Relaxed surfaces of MgSb8 (R-3)

Miller indices refer to the conventional cell with roughly a = 7.5 Å, c = 16.1 Å. A slab's termination, or an adsorbate's site, needn't be the most stable one. Unless it was free, the lattice is the bulk crystal's, which may come from another functional.

A (22-43) slab (6 Mg and 48 Sb atoms), relaxed in r2SCAN+rVV10 with the first 18 atoms held:
54
Lattice="11.3567 0 0 -2.4926 12.792 0 0 0 23.4513" pbc="T T F"
Sb 0.825 9.02 10.701
Sb 9.797 1.785 10.768
Mg 5.678 3.319 10.84
Sb 8.914 6.295 10.781
Sb 4.856 7.585 10.843
Sb 4.008 11.846 10.837
Sb 2.443 0.344 10.9
Sb 1.56 4.854 10.912
Sb 8.039 10.41 10.979
Sb 6.503 5.701 12.472
Sb 1.626 11.258 12.539
Mg 0 0 12.611
Sb 3.235 2.975 12.551
Sb -0.823 4.266 12.614
Sb 9.687 8.526 12.608
Sb 7.238 1.534 12.683
Sb 2.361 7.091 12.75
Sb 5.629 9.817 12.671
Sb 7.231 1.487 6.993
Sb 6.655 5.618 6.986
Sb 0.106 0.14 7.093
Sb 3.274 2.867 7.064
Sb 2.553 6.976 7.098
Sb -1.491 8.591 7.115
Sb 10.482 4.2 7.187
Sb 1.513 11.469 7.16
Sb 4.266 5.17 8.549
Mg 0.07 6.594 8.53
Sb 7.515 7.868 8.529
Sb 6.515 12.685 8.537
Sb 8.073 3.687 8.643
Sb 2.968 9.406 8.565
Sb 4.871 1.014 8.718
Sb 0.871 2.46 8.659
Sb -0.935 10.956 8.658
Mg 5.719 9.984 9.154
Mg 8.823 6.127 14.297
Sb 0.807 2.306 14.734
Sb 4.807 0.859 14.792
Sb 4.121 5.155 14.794
Sb 6.469 12.425 14.809
Sb 8.028 3.426 14.915
Sb 0.218 6.706 14.887
Sb 7.028 8.243 14.922
Mg 3.116 9.517 14.921
Sb -1.08 10.942 14.902
Sb 1.673 4.642 16.292
Sb 4.677 7.52 16.337
Sb 4.061 11.911 16.264
Sb 2.404 0.452 16.388
Sb 5.573 3.179 16.358
Sb 0.633 9.135 16.353
Sb 9.804 1.832 16.458
Sb 7.887 10.494 16.465

A (2-1-13) slab (4 Mg and 32 Sb atoms), relaxed in r2SCAN+rVV10 with the first 18 atoms held:
36
Lattice="6.8116 0 0 2.6557 12.3522 0 0 0 23.7195" pbc="T T F"
Sb 6.818 6.886 10.217
Sb 6.763 0.12 10.273
Sb 4.048 1.362 10.336
Mg 2.656 5.477 10.331
Sb 4.08 8.119 10.263
Sb 8.075 9.592 10.326
Sb 1.232 2.835 10.4
Sb 5.305 4.068 10.445
Sb 5.36 10.834 10.389
Sb 0.006 0.01 13.275
Sb 4.08 1.244 13.32
Sb 2.607 5.597 13.331
Sb 1.264 2.717 13.383
Sb 5.36 3.959 13.446
Sb 6.704 6.839 13.394
Mg 5.311 10.954 13.388
Sb 3.887 8.311 13.457
Sb 7.961 9.545 13.502
Sb 6.78 6.981 7.297
Sb 4.023 8.284 7.348
Mg 6.776 0.027 7.368
Sb 4.156 1.479 7.422
Sb 5.369 4.133 7.399
Sb 2.668 5.4 7.361
Sb 8.028 9.701 7.355
Sb 1.316 2.795 7.452
Sb 5.263 10.947 7.487
Sb 2.704 5.484 16.232
Sb 3.996 1.284 16.267
Sb 1.156 2.6 16.297
Sb 9.41 12.298 16.321
Mg 5.347 4.052 16.351
Sb 6.751 6.73 16.364
Sb 3.944 8.147 16.371
Sb 7.999 9.45 16.422
Sb 5.299 11.031 16.359

A (3-2-15) slab (6 Mg and 48 Sb atoms), relaxed in r2SCAN+rVV10 with the first 20 atoms held:
54
Lattice="6.8116 0 0 2.6557 19.469 0 0 0 25.815" pbc="T T F"
Sb 5.36 10.21 10.896
Sb 2.607 11.847 11.04
Sb 6.704 13.063 11.296
Sb 3.887 14.507 11.59
Sb 7.961 15.719 11.829
Mg 5.311 17.128 11.938
Sb 2.662 18.537 12.047
Sb 4.08 0.279 12.285
Sb 1.264 1.724 12.579
Sb 5.36 2.94 12.836
Sb 2.607 4.577 12.979
Sb 6.704 5.793 13.236
Sb 3.887 7.237 13.53
Sb 7.961 8.449 13.768
Mg 5.311 9.858 13.877
Sb 2.662 11.267 13.986
Sb 6.736 12.478 14.225
Sb 3.919 13.923 14.519
Sb 8.016 15.139 14.775
Sb 5.263 16.775 14.919
Sb 6.842 7.102 7.072
Sb 4.144 8.137 7.362
Sb 7.9 9.739 7.602
Sb 5.19 10.753 8.028
Mg 2.636 12.318 8.169
Sb 6.816 13.643 8.444
Sb 3.979 14.967 8.68
Sb 8.049 16.237 8.83
Sb 5.342 17.534 9.015
Sb 2.663 19.06 9.206
Sb 4.062 0.899 9.446
Sb 1.268 2.278 9.709
Sb 6.927 6.366 9.883
Sb 5.308 3.502 9.977
Mg 2.675 4.9 10.021
Sb 4.07 7.512 10.189
Sb 1.349 9.023 10.434
Sb 2.463 17.962 15.381
Sb 3.897 0.005 15.626
Mg 5.292 2.617 15.794
Sb 2.659 4.015 15.838
Sb 1.041 1.151 15.932
Sb 6.699 5.239 16.106
Sb 3.905 6.618 16.369
Sb 1.148 7.925 16.609
Sb 5.281 9.452 16.8
Sb 2.574 10.749 16.985
Sb 6.644 12.019 17.135
Sb 3.807 13.343 17.371
Mg 7.987 14.667 17.646
Sb 5.433 16.233 17.787
Sb 2.723 17.247 18.213
Sb 6.479 18.849 18.453
Sb 1.125 0.415 18.743

A (3-1-24) slab (5 Mg and 40 Sb atoms), relaxed in r2SCAN+rVV10 with the first 17 atoms held:
45
Lattice="6.8116 0 0 -1.5001 18.0895 0 0 0 24.572" pbc="T T F"
Sb 4.048 1.86 10.462
Sb -0.049 0.625 10.61
Sb 1.204 17.119 11.001
Sb 3.919 15.885 11.149
Sb -0.076 14.423 11.335
Sb 2.662 13.199 11.499
Mg 5.311 11.83 11.85
Sb 1.149 10.461 12.2
Sb 3.887 9.237 12.364
Sb -0.108 7.775 12.55
Sb 2.607 6.54 12.698
Sb 5.36 4.945 13.089
Sb 1.264 3.71 13.237
Sb 4.08 2.248 13.423
Sb 0.006 1.024 13.587
Mg 1.156 17.745 13.937
Sb 3.805 16.376 14.287
Sb 1.374 2.759 7.028
Sb 3.86 1.43 7.604
Mg 0.007 0.305 7.733
Sb 1.166 16.961 8.129
Sb 3.821 15.578 8.247
Sb 2.62 12.897 8.445
Sb -0.157 13.94 8.516
Sb 5.371 11.363 9.007
Sb 1.211 10.049 9.207
Sb 3.93 8.486 9.372
Sb -0.117 7.529 9.565
Mg 2.534 5.969 9.729
Sb 1.097 3.39 9.807
Sb 5.226 4.537 10.156
Sb 2.584 13.718 14.475
Sb 5.267 12.353 14.675
Sb -0.187 15.099 14.715
Sb 1.244 10.925 15.138
Sb 4.007 9.737 15.328
Sb 2.646 6.882 15.543
Sb -0.121 8.297 15.534
Sb 1.306 4.305 16.017
Mg 5.347 5.629 15.97
Sb 4.031 2.986 16.27
Sb -0.088 1.367 16.614
Sb 2.519 0.134 16.797
Sb 4.025 16.911 17.125
Sb -0.161 15.667 17.492

A (01-12) slab (3 Mg and 24 Sb atoms), relaxed in r2SCAN+rVV10:
27
Lattice="6.8116 0 0 0 7.5244 0 0 0 28.8166" pbc="T T F"
Sb 2.546 4.696 7.131
Sb 5.27 3.765 7.668
Sb 1.475 2.353 8.384
Sb 4.206 1.427 8.972
Mg 6.777 7.495 9.513
Sb 2.537 6.08 9.678
Sb 5.384 5.08 10.236
Sb 1.289 3.764 10.964
Sb 4.067 2.547 11.649
Sb 6.799 1.114 12.22
Sb 2.771 0.061 12.697
Sb 5.568 6.223 13.454
Sb 1.454 5 13.923
Mg 4.156 3.762 14.408
Sb 0.046 2.525 14.893
Sb 2.743 1.301 15.362
Sb 5.54 7.464 16.12
Sb 1.513 6.41 16.596
Sb 4.244 4.977 17.168
Sb 0.211 3.76 17.852
Sb 2.928 2.445 18.581
Sb 5.775 1.444 19.138
Mg 1.535 0.029 19.303
Sb 4.106 6.097 19.845
Sb 0.025 5.171 20.433
Sb 3.042 3.759 21.149
Sb 5.766 2.828 21.686

A (3-1-27) slab (7 Mg and 56 Sb atoms), relaxed in r2SCAN+rVV10 with the first 23 atoms held:
63
Lattice="12.6345 0 0 -3.0493 12.261 0 0 0 25.943" pbc="T T F"
Sb 5.716 8.267 10.877
Sb 5.62 11.255 11.169
Mg 8.776 1.991 11.311
Sb 8.884 4.989 11.453
Sb 8.788 7.977 11.745
Sb 8.718 11.152 11.871
Sb 11.659 1.863 12.141
Sb -0.828 5.066 12.142
Sb -0.936 8.038 12.411
Sb -1.006 11.213 12.537
Sb 1.948 1.94 12.829
Mg 2.055 4.937 12.972
Sb 2.162 7.935 13.114
Sb 2.066 10.923 13.406
Sb 5.046 1.837 13.532
Sb 4.938 4.809 13.801
Sb 5.085 8.011 13.802
Sb 4.977 10.983 14.072
Sb 7.956 1.898 14.198
Sb 7.86 4.886 14.49
Mg 7.968 7.883 14.632
Sb 8.075 10.88 14.774
Sb 11.028 1.607 15.066
Sb 3.597 8.45 7.119
Sb 3.513 11.271 7.429
Sb 6.616 2.432 7.616
Sb 6.727 5.332 7.871
Mg 6.323 8.369 8.019
Sb 6.257 11.441 8.277
Sb 9.406 2.079 8.465
Sb 9.501 5.344 8.537
Sb 9.355 8.205 8.89
Sb 9.52 11.542 9.084
Sb -0.145 2.132 9.228
Sb -0.026 5.326 9.374
Sb -0.35 8.312 9.56
Mg -0.253 11.343 9.729
Sb 2.936 8.178 9.871
Sb 2.81 2.096 10.013
Sb 2.861 5.147 10.196
Sb 2.643 11.28 10.245
Sb 5.873 2.106 10.383
Sb 5.857 5.204 10.612
Sb 10.887 4.67 15.331
Sb -1.763 7.768 15.56
Sb 1.248 4.728 15.747
Sb -1.582 10.855 15.698
Sb 1.3 7.779 15.93
Sb 1.173 1.697 16.072
Mg 1.313 10.792 16.215
Sb 4.46 1.563 16.383
Sb 4.136 4.548 16.569
Sb 4.254 7.742 16.715
Sb 4.175 10.593 16.859
Sb 7.389 1.67 17.053
Sb 7.243 4.531 17.406
Sb 7.338 7.795 17.478
Sb 7.438 10.695 17.666
Mg 10.421 1.505 17.924
Sb 10.017 4.543 18.072
Sb 10.128 7.443 18.327
Sb -2.453 10.864 18.514
Sb 0.513 1.424 18.824

A (3-1-24) slab (5 Mg and 40 Sb atoms), relaxed in r2SCAN+rVV10 with the first 17 atoms held:
45
Lattice="6.8116 0 0 -1.5001 18.0895 0 0 0 24.5945" pbc="T T F"
Sb 5.263 6.196 10.446
Sb 1.204 4.6 10.837
Sb 3.919 3.366 10.985
Sb -0.076 1.904 11.171
Sb 2.662 0.68 11.335
Mg 3.811 17.4 11.686
Sb -0.351 16.031 12.036
Sb 2.387 14.807 12.2
Sb 5.203 13.345 12.386
Sb 1.107 12.111 12.534
Sb 3.86 10.515 12.925
Sb -0.236 9.281 13.073
Sb 2.58 7.819 13.259
Sb 5.318 6.595 13.423
Mg 1.156 5.226 13.773
Sb 3.805 3.857 14.123
Sb 6.543 2.633 14.287
Sb 2.673 6.789 7.233
Mg 5.156 5.378 7.684
Sb 1.176 4.457 7.937
Sb 3.923 2.782 8.134
Sb 6.603 1.343 8.341
Sb 2.664 0.129 8.534
Sb 3.923 16.82 8.878
Sb -0.225 15.456 9.065
Sb 2.481 13.993 9.21
Sb 5.231 12.919 9.405
Mg 1.1 11.462 9.598
Sb 2.577 7.442 10.01
Sb 3.797 10.121 10.039
Sb -0.285 8.903 10.06
Sb 3.834 18.002 14.536
Sb 2.631 1.085 14.784
Sb -0.21 16.434 15.011
Sb 2.457 15.13 15.177
Sb 1.167 12.51 15.392
Sb 5.19 13.722 15.387
Mg 3.82 11.141 15.835
Sb 2.42 8.548 16.08
Sb -0.371 9.689 16.122
Sb 5.209 7.137 16.372
Sb 0.993 5.691 16.622
Sb 3.643 4.378 16.96
Sb -0.181 3.065 17.12
Sb 2.405 1.81 17.532

A (3-1-24) slab (5 Mg and 40 Sb atoms), relaxed in r2SCAN+rVV10 with the first 17 atoms held:
45
Lattice="6.8116 0 0 -1.5001 18.0895 0 0 0 24.368" pbc="T T F"
Sb 3.805 3.857 10.446
Sb 6.543 2.633 10.61
Sb 2.548 1.171 10.797
Sb 3.763 18.026 10.945
Sb -0.296 16.43 11.335
Sb 2.419 15.196 11.483
Sb 5.235 13.733 11.67
Sb 1.162 12.51 11.834
Mg 3.811 11.141 12.184
Sb -0.351 9.771 12.534
Sb 2.387 8.548 12.698
Sb 5.203 7.086 12.885
Sb 1.107 5.851 13.033
Sb 3.86 4.256 13.423
Sb -0.236 3.021 13.571
Sb 2.58 1.559 13.758
Sb 5.318 0.335 13.922
Sb 1.105 4.517 6.904
Sb 3.755 3.601 7.454
Sb -0.014 2.034 7.728
Sb 2.727 0.967 7.885
Mg 3.786 17.36 8.131
Sb 2.407 14.793 8.452
Sb -0.325 16.036 8.498
Sb 5.182 13.438 8.683
Sb 0.94 12.033 8.878
Sb 3.807 10.513 9.331
Sb -0.334 9.388 9.532
Mg 1.109 5.246 9.684
Sb 2.557 7.884 9.751
Sb 5.136 6.603 9.947
Sb 2.487 15.678 14.421
Sb 5.066 14.398 14.617
Mg -0.298 17.035 14.684
Sb 1.145 12.893 14.836
Sb 3.815 11.768 15.037
Sb -0.129 10.248 15.49
Sb 2.44 8.843 15.685
Sb 1.136 6.245 15.87
Sb 5.215 7.488 15.916
Mg 3.836 4.922 16.237
Sb 6.396 3.225 16.483
Sb 2.325 2.158 16.64
Sb 5.368 0.591 16.914
Sb -0.293 17.764 17.464

A (3-2-12) slab (5 Mg and 40 Sb atoms), relaxed in r2SCAN+rVV10 with the first 17 atoms held:
45
Lattice="10.1496 0 0 3.5646 10.7828 0 0 0 25.5466" pbc="T T F"
Sb 4.42 5.302 10.782
Sb 5.361 2.452 10.905
Sb 9.991 10.255 11.204
Sb 10.948 7.429 11.335
Sb 1.76 4.416 11.861
Sb 2.717 1.591 11.992
Sb 7.347 9.394 12.291
Sb 8.288 6.544 12.414
Mg 9.143 3.688 12.773
Sb 9.998 0.832 13.133
Sb 4.354 8.765 13.255
Sb 5.419 5.786 13.554
Sb 6.376 2.96 13.686
Sb 10.902 10.73 14.212
Sb 11.859 7.904 14.343
Sb 2.775 4.924 14.642
Sb 3.717 2.075 14.764
Sb 7.504 2.785 7.13
Sb 8.238 0.026 7.263
Sb 2.618 7.431 7.289
Sb 3.53 4.845 8.022
Mg 4.888 2.04 8.054
Sb 9.237 9.881 8.422
Sb 10.217 7.003 8.577
Sb 11.124 3.964 8.991
Sb 1.983 1.223 9.168
Sb 6.382 8.885 9.657
Sb 9.442 0.239 9.828
Sb 7.256 6.02 9.791
Sb 8.206 3.075 9.863
Mg 3.518 8.114 9.969
Mg 8.183 10.045 15.577
Sb 10.079 4.301 15.684
Sb 8.844 7.137 15.718
Sb 0.881 1.356 15.755
Sb 5.318 9.274 15.889
Sb 6.153 6.153 16.378
Sb 7.162 3.412 16.555
Sb 8.068 0.373 16.97
Sb 12.613 8.278 17.124
Sb 4.606 2.531 17.525
Mg 3.248 5.337 17.493
Sb 10.048 7.35 18.284
Sb 9.083 10.728 18.258
Sb 10.782 4.592 18.416

A (4-2-23) slab (6 Mg and 48 Sb atoms), relaxed in r2SCAN+rVV10 with the first 22 atoms held:
54
Lattice="11.3567 0 0 2.4926 12.792 0 0 0 24.508" pbc="T T F"
Sb 3.235 1.707 10.265
Sb 4.853 9.987 10.252
Sb 2.443 8.252 10.701
Sb 3.318 12.763 10.714
Sb 1.56 4.114 10.912
Sb 10.534 2.373 11.372
Mg 11.357 6.639 11.369
Sb 12.179 10.904 11.366
Sb 9.797 9.164 11.825
Sb 8.039 0.515 12.023
Sb 8.914 5.026 12.036
Sb 6.503 3.291 12.485
Sb 8.122 11.571 12.472
Sb 7.238 7.433 12.683
Sb 4.008 1.432 13.136
Sb 4.856 5.693 13.142
Mg 5.678 9.958 13.139
Sb 4.119 12.483 13.595
Sb 2.361 3.834 13.794
Sb 3.235 8.345 13.807
Sb 11.307 2.099 14.243
Sb 12.182 6.61 14.256
Sb 3.308 6.107 7.276
Sb 3.272 2.31 7.407
Sb 4.515 9.853 7.448
Sb 1.237 4.262 7.839
Sb 1.941 8.572 7.876
Mg 4.486 12.63 7.984
Sb 10.437 6.841 8.518
Sb 9.742 2.516 8.598
Sb 11.386 11.189 8.58
Sb 9.109 9.441 8.885
Sb 8.286 4.967 9.063
Mg 5.59 3.313 9.187
Sb 7.372 0.884 9.262
Sb 7.183 11.876 9.587
Sb 6.515 7.603 9.784
Sb 4.282 5.84 9.96
Sb 12.753 10.757 14.548
Sb 10.52 8.994 14.724
Sb 9.852 4.721 14.921
Sb 7.17 2.922 15.246
Mg 8.953 0.492 15.321
Sb 8.749 11.63 15.445
Sb 7.926 7.156 15.623
Sb 4.801 1.289 15.91
Sb 5.649 5.408 15.928
Sb 6.598 9.756 15.99
Mg 1.192 3.967 16.524
Sb 3.738 8.025 16.632
Sb 4.441 12.335 16.669
Sb 11.27 1.495 17.101
Sb 12.52 6.744 17.059
Sb 2.37 10.49 17.232

A (2-1-16) slab (5 Mg and 40 Sb atoms), relaxed in r2SCAN+rVV10 with the first 15 atoms held:
45
Lattice="10.1496 0 0 -4.5714 11.7785 0 0 0 24.516" pbc="T T F"
Sb 2.868 3.305 10.78
Sb 4.825 7.463 10.772
Sb -3.347 11.207 10.901
Sb 3.81 10.204 11.464
Sb 0.208 2.17 11.592
Sb 2.165 6.328 11.584
Mg 7.592 1.211 12.258
Sb -0.703 5.14 12.265
Sb 1.165 9.062 12.251
Sb 4.825 0.253 12.924
Sb -1.703 7.873 12.932
Sb 6.802 3.997 13.052
Sb 3.81 2.994 13.615
Sb 5.787 6.738 13.744
Sb -2.406 10.896 13.736
Sb 4.652 5.049 7.142
Sb 6.59 8.893 7.144
Sb 2.805 0.923 7.163
Mg 2.224 3.673 7.925
Sb 4.115 7.753 7.967
Sb -4.194 11.499 7.976
Sb 2.788 10.654 8.799
Sb -0.728 2.883 8.91
Sb 1.05 6.582 8.906
Sb 0.23 9.359 9.301
Sb -1.669 5.564 9.504
Sb 6.755 1.732 9.585
Sb 5.527 4.491 9.742
Sb 3.745 0.636 9.845
Mg -2.597 8.482 9.846
Sb 1.289 1.786 14.671
Mg 3.059 5.719 14.67
Sb 5.085 9.71 14.774
Sb 8.429 0.691 14.931
Sb 2.131 8.637 15.012
Sb 0.232 4.842 15.215
Sb -0.587 7.62 15.61
Sb 1.19 11.318 15.606
Sb 7.824 3.548 15.717
Sb 4.657 2.703 16.54
Sb 6.497 6.448 16.549
Mg -1.762 10.528 16.591
Sb 2.229 1.499 17.353
Sb 4.022 5.308 17.372
Sb 5.96 9.153 17.374
